Relaxed structures from a DFT study of the intrinsic stacking fault on (111) in a random zinc-blende InP0.5As0.5 alloy

They can include metastable forms and reference structures, such as a clean host or a free molecule. Learned potentials proposed many of the starting structures, and made any amorphous part.

The alloy (36 As, 72 In and 36 P atoms), relaxed in r2SCAN:
144
Lattice="12.7432 -7.3573 0 0 14.7146 0 0 -2.4524 20.8281" pbc="T T T"
In 10.642 -6.135 0.42
In 4.223 -2.444 0.436
In 8.435 -2.407 0.444
In 10.599 1.223 0.389
In 4.259 4.921 0.433
In 8.559 4.859 0.408
In 0.011 4.978 0.399
In 2.07 8.619 0.395
In 2.178 1.178 0.487
In 6.363 1.161 0.452
In 12.74 4.839 0.462
In 6.371 8.653 0.474
As 10.627 -6.138 3.049
P 4.243 -2.423 3.014
P 8.441 -2.428 3.02
P 2.151 1.177 3.047
P 6.35 1.178 3.029
As 10.597 1.233 3.024
As 0.003 4.912 3.031
As 8.519 4.897 3.041
As 2.128 8.611 3.034
P 6.38 8.633 3.029
P 0.027 12.262 3.044
As 4.25 4.896 3.06
In 4.293 9.868 3.85
In 8.469 -4.852 3.863
In 10.558 -1.259 3.883
In 2.135 -1.246 3.906
In 6.34 -1.236 3.91
In 0.069 2.423 3.881
In 4.253 2.384 3.877
In 8.417 2.415 3.914
In 12.732 2.497 3.934
In 10.684 6.099 3.944
In 6.388 6.205 3.867
In 2.121 6.148 3.978
As 8.494 -4.892 6.498
P 2.124 -1.241 6.487
P 6.339 -1.229 6.491
As 10.612 -1.198 6.514
As 0.034 2.436 6.519
As 4.246 2.416 6.512
P 8.497 2.439 6.477
P 12.719 2.465 6.496
P 2.11 6.141 6.544
As 6.382 6.126 6.497
P 10.664 6.102 6.511
As 4.237 9.832 6.482
In 8.422 0.024 7.327
In 6.417 3.636 7.35
In 10.601 3.663 7.315
In 8.561 7.327 7.346
In 2.063 11.055 7.317
In 10.636 -3.673 7.403
In 6.366 -3.634 7.406
In 0.029 -0.057 7.382
In 4.23 -0.066 7.398
In 2.145 3.723 7.43
In 4.213 7.35 7.367
In 0.034 7.41 7.376
P 0.008 7.35 9.948
P 6.377 -3.659 9.969
P 10.649 -3.675 9.963
P 0.04 0.025 9.951
P 4.234 -0.01 9.975
As 8.47 -0.019 9.959
As 6.35 3.648 9.988
P 2.115 3.665 9.997
As 10.623 3.681 9.955
As 4.218 7.364 10.001
As 8.525 7.378 9.98
As 2.123 11.043 9.951
In 10.703 -6.097 10.801
In 8.515 -2.512 10.795
In 4.284 -2.432 10.816
In 2.137 1.219 10.835
In 10.655 1.185 10.815
In 0.005 4.918 10.779
In 6.368 8.641 10.846
In 0.01 12.334 10.826
In 6.32 1.177 10.905
In 4.2 4.878 10.882
In 8.48 4.9 10.895
In 2.054 8.577 10.893
As 10.636 -6.139 13.443
As 8.476 -2.458 13.436
P 2.16 1.23 13.426
As 0.038 4.932 13.423
P 6.349 8.566 13.419
As 4.246 -2.458 13.456
P 6.345 1.232 13.484
As 10.613 1.221 13.458
P 4.266 4.903 13.452
P 8.447 4.903 13.459
P 2.124 8.574 13.47
As 0.008 12.275 13.464
In 6.367 -3.751 14.324
In 10.636 -3.656 14.321
In 4.244 0.028 14.344
In 2.18 3.657 14.266
In 6.356 3.673 14.303
In 10.559 3.719 14.292
In 8.44 7.34 14.264
In 4.244 7.35 14.261
In 0.072 0.039 14.352
In 8.442 0.014 14.36
In 0.042 7.389 14.389
In 2.126 10.98 14.362
P 0.036 -0.007 16.921
P 4.247 -0.015 16.92
P 8.489 0.008 16.941
P 6.369 3.635 16.883
As 2.134 3.661 16.908
As 10.617 3.664 16.926
As 4.228 7.375 16.916
As 8.484 7.355 16.909
P 2.127 11.034 16.94
As 6.35 -3.664 16.963
As 10.629 -3.645 16.955
P 0.007 7.384 16.963
In 6.36 1.208 17.74
In 0.039 12.278 17.747
In 10.673 -6.155 17.765
In 4.192 -2.426 17.82
In 8.478 -2.398 17.84
In 2.143 1.175 17.767
In 10.614 1.181 17.803
In 4.304 4.876 17.75
In 8.438 4.866 17.763
In 0.031 4.966 17.817
In 2.08 8.624 17.839
In 6.364 8.587 17.876
As 10.599 -6.099 20.397
P 4.254 -2.474 20.4
P 8.483 -2.442 20.408
P 12.726 -2.41 20.379
As 2.129 1.2 20.395
As 6.386 1.189 20.38
P 10.648 1.193 20.377
As 4.248 4.943 20.382
As 8.478 4.902 20.392
P 2.118 8.599 20.41
P 6.344 8.617 20.44
As 0.036 12.224 20.387

The alloy (36 As, 72 In and 36 P atoms), relaxed in r2SCAN:
144
Lattice="12.7432 -7.3573 0 0 14.7146 0 2.1239 1.2262 20.8283" pbc="T T T"
In 8.437 -2.406 0.444
In 12.762 -2.38 0.402
In 10.598 1.222 0.388
In 4.254 4.912 0.433
In 8.558 4.857 0.405
In 2.068 8.625 0.393
In 10.638 8.582 0.424
In 4.219 12.27 0.433
In 2.181 1.188 0.492
In 6.365 1.16 0.452
In 12.739 4.837 0.466
In 6.373 8.655 0.464
As 12.748 -2.45 3.034
P 8.44 -2.433 3.021
P 2.151 1.178 3.05
P 6.349 1.174 3.029
As 10.595 1.23 3.024
As 8.517 4.893 3.038
P 12.768 4.9 3.047
As 2.125 8.61 3.033
P 6.379 8.631 3.022
P 4.24 12.287 3.012
As 4.246 4.89 3.06
As 10.623 8.576 3.051
In 4.292 9.864 3.848
In 12.811 -4.938 3.883
In 10.558 -1.262 3.88
In 6.338 -1.24 3.908
In 4.255 2.381 3.883
In 8.414 2.413 3.913
In 12.73 2.493 3.938
In 10.682 6.098 3.943
In 6.385 6.202 3.858
In 8.465 9.859 3.867
In 2.133 13.467 3.903
In 2.12 6.148 3.98
As 12.781 -4.92 6.52
P 6.34 -1.229 6.49
As 10.614 -1.195 6.512
As 4.254 2.421 6.517
P 8.497 2.443 6.475
P 12.72 2.467 6.5
P 2.114 6.147 6.547
As 6.384 6.131 6.489
P 10.666 6.109 6.51
As 4.238 9.832 6.482
As 8.494 9.824 6.503
P 2.124 13.479 6.483
In 8.423 0.026 7.324
In 10.599 3.669 7.307
In 8.56 7.326 7.348
In 2.065 11.06 7.312
In 10.639 -3.67 7.399
In 4.231 -0.065 7.394
In 12.777 0.052 7.383
In 6.423 3.645 7.354
In 2.149 3.727 7.424
In 12.775 7.302 7.39
In 4.219 7.351 7.373
In 6.364 11.081 7.409
As 10.616 3.688 9.945
As 2.125 11.048 9.945
P 10.65 -3.679 9.957
P 4.23 -0.012 9.969
As 8.469 -0.017 9.955
P 12.749 -0.011 9.955
P 2.117 3.665 9.99
As 6.356 3.66 9.994
As 4.226 7.358 10.008
As 8.52 7.367 9.983
P 12.783 7.379 9.962
P 6.372 11.049 9.972
In 8.515 -2.516 10.779
In 12.751 -2.45 10.78
In 2.141 1.225 10.837
In 10.652 1.199 10.805
In 12.747 4.966 10.824
In 10.693 8.614 10.796
In 4.283 12.285 10.822
In 6.313 1.183 10.887
In 4.196 4.871 10.891
In 8.488 4.897 10.927
In 2.061 8.582 10.878
In 6.375 8.637 10.863
As 8.476 -2.458 13.415
As 12.787 -2.443 13.426
P 2.17 1.24 13.428
As 10.606 1.246 13.446
P 2.135 8.585 13.45
P 6.362 8.56 13.44
As 10.624 8.571 13.436
P 6.333 1.243 13.462
P 4.26 4.89 13.463
P 8.461 4.895 13.498
As 12.741 4.903 13.463
As 4.243 12.266 13.464
In 4.241 7.344 14.243
In 10.627 -3.662 14.311
In 8.431 0.023 14.301
In 12.783 0.038 14.319
In 2.181 3.651 14.32
In 6.357 3.667 14.318
In 8.45 7.331 14.313
In 12.818 7.393 14.3
In 6.37 10.973 14.319
In 4.251 0.039 14.358
In 10.57 3.717 14.373
In 2.123 10.986 14.366
As 10.617 -3.677 16.944
P 4.248 0.016 16.938
As 8.462 0.031 16.947
P 2.152 3.655 16.898
P 6.372 3.657 16.901
P 10.616 3.692 16.949
As 4.25 7.345 16.892
P 8.489 7.313 16.89
As 12.766 7.344 16.932
P 2.124 11.047 16.947
As 12.753 0.031 16.953
As 6.352 11.043 16.957
In 4.262 4.849 17.732
In 8.479 4.884 17.738
In 12.81 -2.476 17.773
In 2.169 1.248 17.778
In 6.313 1.26 17.832
In 10.598 1.281 17.833
In 12.747 4.858 17.802
In 6.421 8.542 17.768
In 10.57 8.538 17.754
In 2.153 8.641 17.826
In 4.19 12.307 17.818
In 8.489 -2.432 17.872
P 8.468 -2.412 20.438
As 12.731 -2.416 20.403
As 2.162 1.191 20.41
P 6.376 1.208 20.408
P 10.607 1.235 20.403
As 4.252 4.879 20.37
As 8.507 4.866 20.378
P 12.774 4.872 20.376
P 2.107 8.625 20.385
As 6.368 8.615 20.395
As 10.604 8.577 20.386
P 4.237 12.282 20.396

The alloy (36 As, 72 In and 36 P atoms), relaxed in r2SCAN:
144
Lattice="12.7432 -7.3573 0 0 14.7146 0 -2.1239 1.2262 20.828" pbc="T T T"
In 10.642 -6.133 0.418
In 8.434 -2.404 0.447
In 10.597 1.224 0.393
In 4.261 4.913 0.43
In 8.555 4.856 0.414
In 0.016 4.98 0.393
In 2.066 8.622 0.386
In 4.221 12.266 0.436
In 2.174 1.182 0.487
In 6.368 1.166 0.459
In 6.375 8.66 0.47
In -0.005 12.195 0.464
P 4.244 -2.429 3.014
P 8.443 -2.432 3.023
P 2.152 1.175 3.047
P 6.353 1.176 3.034
As 10.599 1.23 3.027
As 0.007 4.909 3.026
As 8.52 4.892 3.045
As 2.129 8.609 3.028
P 6.383 8.633 3.027
As 10.629 8.576 3.047
P 0.028 12.257 3.046
As 4.253 4.892 3.057
In 8.471 -4.856 3.866
In 10.561 -1.262 3.881
In 6.34 -1.239 3.911
In 0.071 2.422 3.881
In 4.255 2.382 3.878
In 8.418 2.411 3.92
In 10.685 6.1 3.942
In 6.39 6.205 3.861
In -0.008 9.85 3.936
In 4.293 9.864 3.852
In 2.135 13.466 3.904
In 2.123 6.147 3.976
As 8.494 -4.893 6.501
P 6.336 -1.228 6.492
As 10.611 -1.197 6.513
As 0.035 2.441 6.519
As 4.246 2.423 6.511
P 8.493 2.441 6.482
P 2.108 6.146 6.543
As 6.384 6.134 6.491
P 10.662 6.109 6.508
P -0.026 9.821 6.498
As 4.233 9.833 6.486
P 2.12 13.477 6.483
In 8.421 0.023 7.33
In 6.415 3.647 7.349
In 10.599 3.669 7.303
In 2.057 11.059 7.319
In 10.636 -3.671 7.401
In 6.366 -3.635 7.406
In 4.226 -0.061 7.392
In 2.146 3.729 7.429
In 4.214 7.348 7.367
In 8.56 7.328 7.357
In 0.031 7.408 7.385
In 0.027 14.662 7.382
As 10.622 3.689 9.939
P 6.381 -3.668 9.968
P 10.652 -3.68 9.96
P 0.038 0.026 9.951
P 4.229 -0.004 9.966
As 8.474 -0.023 9.961
P 2.118 3.668 9.996
As 6.35 3.664 9.988
P 0.007 7.341 9.958
As 4.225 7.35 10.001
As 8.526 7.373 9.994
As 2.118 11.045 9.952
In 10.704 -6.097 10.811
In 8.521 -2.52 10.796
In 4.288 -2.429 10.795
In 2.131 1.225 10.834
In 10.656 1.203 10.803
In 0.006 4.902 10.789
In -0.002 12.337 10.828
In 6.317 1.189 10.879
In 4.196 4.872 10.907
In 8.488 4.892 10.912
In 2.066 8.572 10.878
In 6.365 8.633 10.857
As 8.488 -2.466 13.437
As 4.25 -2.447 13.427
P 2.148 1.238 13.426
As 10.61 1.256 13.443
As 0.04 4.901 13.435
P 6.346 8.553 13.434
As 10.642 -6.144 13.454
P 6.336 1.253 13.452
P 4.26 4.889 13.484
P 8.458 4.889 13.48
P 2.142 8.569 13.45
As -0.015 12.284 13.468
In 4.243 0.042 14.304
In 8.431 0.031 14.29
In 2.18 3.641 14.331
In 6.365 3.671 14.334
In 4.242 7.336 14.293
In 8.449 7.328 14.264
In 0.036 7.387 14.306
In 2.121 10.99 14.3
In 6.36 10.967 14.303
In 10.635 -3.672 14.363
In 0.08 0.039 14.377
In 10.564 3.727 14.376
P 10.642 -3.69 16.93
As 4.223 0.033 16.949
As 8.489 0.032 16.932
P 2.135 3.651 16.91
P 6.375 3.682 16.922
As 0.008 7.35 16.938
P 4.247 7.312 16.876
As 8.498 7.335 16.906
As 2.102 11.045 16.943
As 6.365 11.021 16.937
P 0.02 0.021 16.951
P 10.61 3.711 16.953
In 10.656 -6.118 17.749
In 0.023 4.845 17.744
In 4.246 4.881 17.725
In 8.546 -2.47 17.774
In 6.352 1.284 17.842
In 10.631 1.293 17.809
In 8.485 4.862 17.81
In 2.189 8.549 17.771
In 6.32 8.529 17.768
In -0.053 12.31 17.822
In 4.24 -2.436 17.861
In 2.079 1.261 17.851
P 4.221 -2.411 20.43
As 8.475 -2.414 20.403
P 2.133 1.207 20.421
P 6.359 1.239 20.409
P 10.595 1.271 20.373
As 0.007 4.877 20.379
As 4.264 4.866 20.368
P 8.521 4.873 20.382
As 10.653 8.543 20.388
As 2.127 8.619 20.398
As 6.355 8.575 20.396
P -0.01 12.281 20.399

The alloy (36 As, 72 In and 36 P atoms), relaxed in r2SCAN:
144
Lattice="12.7432 -7.3573 0 0 14.7146 0 2.1239 1.2262 20.8283" pbc="T T T"
In 8.432 -2.404 0.44
In 12.755 -2.39 0.396
In 10.587 1.226 0.384
In 8.567 4.869 0.389
In 2.054 8.613 0.393
In 6.376 8.649 0.449
In 10.657 8.586 0.448
In 4.219 12.269 0.432
In 2.187 1.188 0.476
In 6.37 1.165 0.466
In 12.746 4.841 0.479
In 4.254 4.914 0.452
As 12.747 -2.452 3.029
P 8.439 -2.429 3.017
P 2.155 1.177 3.038
P 6.355 1.176 3.04
As 10.593 1.234 3.02
As 8.522 4.899 3.028
As 2.122 8.607 3.034
P 6.381 8.629 3.009
P 4.244 12.289 3.012
As 4.248 4.894 3.074
P 12.772 4.904 3.056
As 10.633 8.578 3.069
In 4.293 9.863 3.839
In 12.821 -4.936 3.89
In 10.558 -1.26 3.875
In 6.34 -1.239 3.915
In 4.255 2.38 3.88
In 8.419 2.421 3.915
In 12.729 2.493 3.938
In 6.392 6.206 3.859
In 8.464 9.861 3.858
In 2.138 13.47 3.906
In 2.116 6.147 3.984
In 10.683 6.097 3.95
As 12.78 -4.922 6.525
P 6.337 -1.229 6.496
As 10.609 -1.197 6.507
As 4.247 2.42 6.513
P 8.496 2.445 6.477
P 12.716 2.463 6.5
As 6.382 6.132 6.49
P 10.662 6.105 6.517
As 4.235 9.829 6.474
As 8.487 9.82 6.495
P 2.124 13.478 6.485
P 2.106 6.143 6.551
In 8.422 0.028 7.325
In 6.417 3.644 7.348
In 10.599 3.666 7.316
In 2.063 11.056 7.308
In 10.632 -3.674 7.391
In 4.228 -0.062 7.398
In 12.771 0.05 7.383
In 2.147 3.724 7.433
In 4.213 7.349 7.369
In 8.558 7.327 7.353
In 12.774 7.3 7.39
In 6.36 11.077 7.407
P 10.645 -3.681 9.95
As 2.132 11.044 9.941
P 4.235 0.001 9.973
As 8.477 -0.011 9.957
P 12.748 -0.016 9.956
P 2.119 3.665 10
As 6.353 3.664 9.986
As 10.625 3.688 9.955
As 4.222 7.359 10.005
As 8.522 7.374 9.988
P 12.788 7.379 9.961
P 6.375 11.047 9.971
In 8.515 -2.511 10.772
In 12.744 -2.458 10.772
In 2.137 1.224 10.844
In 10.659 1.198 10.815
In 12.76 4.968 10.821
In 10.7 8.614 10.794
In 4.289 12.294 10.802
In 6.323 1.192 10.885
In 4.198 4.877 10.89
In 8.485 4.898 10.908
In 2.056 8.578 10.875
In 6.368 8.634 10.86
As 8.473 -2.456 13.402
As 12.77 -2.461 13.409
P 2.159 1.238 13.433
P 2.123 8.58 13.441
P 6.349 8.558 13.431
As 10.631 8.577 13.427
As 4.243 12.27 13.432
As 10.614 1.245 13.453
P 6.345 1.253 13.454
P 4.261 4.891 13.454
P 8.456 4.891 13.468
As 12.756 4.898 13.452
In 12.805 -4.934 14.33
In 6.365 -1.164 14.308
In 10.617 -1.241 14.309
In 4.248 2.46 14.318
In 8.437 2.469 14.332
In 6.359 6.127 14.286
In 10.568 6.088 14.288
In 2.178 6.153 14.262
In 4.242 9.769 14.273
In 8.44 9.784 14.282
In 2.127 13.548 14.346
In 12.791 2.423 14.375
P 12.795 -4.926 16.902
As 10.611 -1.212 16.945
P 4.262 2.443 16.899
P 8.474 2.457 16.915
As 2.137 6.127 16.899
P 6.372 6.104 16.868
As 10.63 6.104 16.921
As 4.22 9.813 16.918
As 8.496 9.803 16.918
P 2.123 13.508 16.923
As 6.353 -1.187 16.951
P 12.729 2.463 16.953
In 4.294 4.869 17.729
In 10.684 8.6 17.748
In 12.751 -2.511 17.763
In 2.157 1.225 17.753
In 6.371 1.292 17.828
In 10.596 1.291 17.807
In 8.451 4.88 17.751
In 12.803 4.892 17.797
In 6.36 8.512 17.764
In 2.065 8.594 17.822
In 4.199 12.299 17.829
In 8.474 -2.447 17.865
P 8.464 -2.416 20.436
As 12.718 -2.424 20.402
As 2.164 1.187 20.397
P 6.391 1.211 20.41
P 10.6 1.238 20.39
As 4.259 4.884 20.373
As 8.506 4.869 20.395
P 12.788 4.878 20.377
P 2.086 8.616 20.387
As 6.357 8.611 20.397
As 10.631 8.596 20.386
P 4.236 12.274 20.412

The alloy (36 As, 72 In and 36 P atoms), relaxed in r2SCAN:
144
Lattice="12.7432 -7.3573 0 0 14.7146 0 -2.1239 1.2262 20.8276" pbc="T T T"
In 10.647 -6.135 0.429
In 8.42 -2.403 0.446
In 10.591 1.228 0.382
In 4.26 4.914 0.423
In 8.561 4.861 0.434
In 0.008 4.985 0.391
In 2.05 8.619 0.409
In 6.368 8.658 0.447
In 4.227 12.263 0.444
In 2.194 1.178 0.483
In 6.375 1.162 0.467
In 0.005 12.192 0.451
P 4.245 -2.427 3.02
P 8.433 -2.429 3.022
P 2.158 1.175 3.043
P 6.354 1.175 3.041
As 10.595 1.232 3.019
As 0.003 4.912 3.025
As 2.119 8.608 3.045
P 6.379 8.634 3.008
P 0.03 12.256 3.038
As 4.25 4.895 3.053
As 8.52 4.897 3.06
As 10.628 8.577 3.056
In 4.293 9.862 3.846
In 8.464 -4.855 3.859
In 10.555 -1.26 3.876
In 6.338 -1.238 3.922
In 0.075 2.423 3.876
In 4.256 2.386 3.877
In 8.419 2.412 3.922
In 10.693 6.099 3.947
In 6.384 6.21 3.861
In -0.017 9.853 3.941
In 2.135 13.467 3.903
In 2.12 6.144 3.981
As 8.491 -4.894 6.495
P 6.341 -1.229 6.503
As 10.611 -1.197 6.508
As 0.041 2.437 6.515
As 4.252 2.422 6.51
P 8.501 2.441 6.484
P 2.111 6.141 6.549
As 6.383 6.134 6.491
P 10.669 6.106 6.514
P -0.025 9.821 6.502
As 4.239 9.828 6.48
P 2.127 13.476 6.482
In 8.425 0.026 7.334
In 6.42 3.645 7.345
In 10.603 3.668 7.318
In 8.562 7.327 7.349
In 2.065 11.056 7.309
In 10.637 -3.675 7.389
In 6.364 -3.638 7.412
In 4.23 -0.059 7.395
In 2.15 3.723 7.431
In 4.215 7.348 7.373
In 0.031 7.406 7.382
In 0.035 14.66 7.386
P 10.642 -3.682 9.948
As 2.126 11.044 9.941
P 6.37 -3.668 9.976
P 0.043 0.025 9.957
P 4.232 0.004 9.971
As 8.472 -0.013 9.965
P 2.118 3.663 9.998
As 6.351 3.665 9.983
As 10.622 3.691 9.957
P 0 7.34 9.956
As 4.217 7.357 10.008
As 8.52 7.374 9.985
In 10.699 -6.1 10.793
In 8.512 -2.514 10.777
In 4.281 -2.417 10.799
In 2.135 1.224 10.844
In 10.655 1.201 10.814
In -0.001 4.896 10.769
In 0.015 12.331 10.822
In 6.319 1.197 10.888
In 4.198 4.874 10.892
In 8.482 4.899 10.907
In 2.051 8.577 10.875
In 6.365 8.63 10.858
As 10.638 -6.141 13.425
As 8.476 -2.459 13.406
As 4.233 -2.439 13.428
P 2.16 1.235 13.434
As 0.033 4.888 13.405
P 2.125 8.58 13.439
P 6.353 8.551 13.429
P 6.342 1.263 13.457
As 10.61 1.251 13.452
P 4.267 4.886 13.458
P 8.455 4.893 13.467
As 0.016 12.266 13.453
In 6.36 -1.16 14.288
In 10.628 -1.239 14.297
In 0.067 2.416 14.337
In 4.239 2.459 14.331
In 8.434 2.477 14.343
In 2.182 6.15 14.252
In 6.362 6.123 14.299
In 10.565 6.085 14.29
In 4.25 9.773 14.257
In 8.446 9.775 14.277
In 2.124 -1.16 14.371
In 0.048 9.789 14.362
As 6.34 -1.181 16.925
As 10.629 -1.209 16.929
P 0.059 2.416 16.912
P 4.242 2.44 16.914
P 8.468 2.472 16.931
As 2.142 6.121 16.887
P 6.377 6.096 16.886
As 10.624 6.098 16.924
P -0.013 9.834 16.936
As 4.231 9.821 16.9
As 8.503 9.783 16.911
P 2.115 -1.197 16.955
In 4.293 4.868 17.743
In 10.693 -6.127 17.761
In 4.199 -2.416 17.829
In 8.471 -2.447 17.788
In 2.151 1.228 17.826
In 6.36 1.291 17.817
In 10.603 1.298 17.784
In 0.019 4.835 17.753
In 8.458 4.891 17.803
In 6.355 8.511 17.765
In 2.07 8.598 17.769
In 0.047 12.251 17.818
P 4.214 -2.412 20.41
As 8.462 -2.415 20.421
P 2.151 1.198 20.409
P 6.356 1.237 20.395
P 10.587 1.275 20.361
As 0.003 4.876 20.39
As 4.276 4.864 20.39
P 8.517 4.881 20.381
As 2.101 8.625 20.401
As 6.363 8.574 20.398
P 0.007 12.268 20.404
As -2.078 15.904 20.402

The alloy (36 As, 72 In and 36 P atoms), relaxed in r2SCAN:
144
Lattice="12.7432 -7.3573 0 0 14.7146 0 0 -2.4524 20.8283" pbc="T T T"
In 10.649 -6.13 0.406
In 4.223 -2.457 0.434
In 10.598 1.227 0.361
In 4.259 4.927 0.441
In 8.561 4.876 0.422
In 0.016 4.97 0.422
In 2.063 8.603 0.389
In 8.429 -2.422 0.451
In 2.184 1.184 0.474
In 6.364 1.165 0.453
In 12.739 4.843 0.482
In 6.37 8.645 0.469
As 10.629 -6.139 3.039
P 4.246 -2.429 3.013
P 8.437 -2.437 3.025
P 2.153 1.178 3.036
P 6.352 1.177 3.03
As 10.597 1.234 3.004
As 0.004 4.904 3.048
As 2.124 8.603 3.031
P 6.379 8.627 3.024
As 4.247 4.897 3.066
As 8.522 4.901 3.051
P 0.028 12.26 3.059
In 4.29 9.861 3.845
In 8.469 -4.861 3.862
In 10.554 -1.256 3.873
In 2.139 -1.244 3.903
In 6.338 -1.237 3.913
In 0.071 2.414 3.884
In 4.254 2.383 3.876
In 8.42 2.414 3.911
In 12.729 2.49 3.934
In 6.387 6.204 3.87
In 2.12 6.147 3.99
In 10.687 6.105 3.952
As 8.493 -4.893 6.497
P 2.126 -1.234 6.483
P 6.338 -1.225 6.495
As 10.61 -1.191 6.506
As 0.038 2.436 6.521
As 4.248 2.423 6.51
P 8.497 2.445 6.475
P 12.717 2.465 6.497
As 6.383 6.135 6.498
P 10.665 6.111 6.518
As 4.236 9.832 6.478
P 2.109 6.146 6.554
In 8.423 0.029 7.329
In 6.418 3.644 7.347
In 10.6 3.668 7.313
In 2.062 11.059 7.307
In 10.636 -3.669 7.389
In 6.364 -3.634 7.404
In 0.032 -0.054 7.391
In 4.229 -0.059 7.398
In 2.148 3.725 7.431
In 8.56 7.33 7.356
In 0.029 7.41 7.383
In 4.215 7.352 7.373
P 10.646 -3.682 9.947
As 2.127 11.04 9.94
P 6.376 -3.669 9.968
P 0.041 0.019 9.962
P 4.231 -0.003 9.975
As 8.473 -0.018 9.96
P 2.118 3.662 9.998
As 6.349 3.659 9.986
As 10.62 3.684 9.953
P 0.005 7.339 9.956
As 4.222 7.357 10.006
As 8.521 7.373 9.991
In 10.699 -6.098 10.795
In 8.516 -2.517 10.776
In 4.285 -2.428 10.798
In 2.134 1.223 10.843
In 10.657 1.193 10.812
In 0.001 4.898 10.773
In 0.012 12.322 10.821
In 6.321 1.189 10.887
In 4.196 4.877 10.892
In 8.48 4.896 10.906
In 2.058 8.575 10.875
In 6.366 8.634 10.858
As 10.629 -6.128 13.429
As 4.243 -2.455 13.427
As 8.481 -2.462 13.407
P 2.153 1.242 13.431
As 10.616 1.24 13.449
As 0.029 4.899 13.41
P 2.132 8.578 13.44
P 6.348 8.562 13.43
P 6.345 1.256 13.455
P 4.26 4.9 13.458
P 8.451 4.898 13.466
As 0.013 12.257 13.451
In 8.432 -4.935 14.296
In 2.134 -1.165 14.337
In 6.366 -1.171 14.29
In 10.622 -1.243 14.322
In 0.058 2.429 14.338
In 4.243 2.468 14.308
In 8.444 2.474 14.322
In 6.357 6.138 14.295
In 10.566 6.095 14.277
In 2.173 6.156 14.274
In 4.247 9.763 14.29
In 0.055 9.774 14.359
As 8.478 -4.925 16.935
P 2.135 -1.207 16.913
As 6.353 -1.199 16.926
P 0.044 2.439 16.911
P 4.252 2.456 16.885
P 8.491 2.467 16.903
As 2.128 6.135 16.915
P 6.368 6.125 16.882
As 10.629 6.113 16.908
P 0.002 9.809 16.931
As 4.227 9.802 16.942
As 10.617 -1.216 16.961
In 2.153 1.225 17.742
In 4.293 4.882 17.728
In 8.449 4.893 17.737
In 0.06 12.241 17.741
In 10.678 -6.112 17.759
In 4.205 -2.421 17.83
In 6.372 1.291 17.756
In 10.616 1.299 17.799
In 0.012 4.846 17.805
In 6.353 8.514 17.849
In 8.468 -2.454 17.854
In 2.066 8.599 17.856
As 10.605 -6.087 20.4
P 4.259 -2.482 20.411
P 8.476 -2.457 20.422
P 12.72 -2.433 20.374
As 2.134 1.21 20.383
As 6.391 1.203 20.399
P 10.647 1.216 20.379
As 4.246 4.941 20.371
As 8.482 4.909 20.378
P 2.108 8.59 20.43
P 6.342 8.604 20.425
As 0.044 12.217 20.388
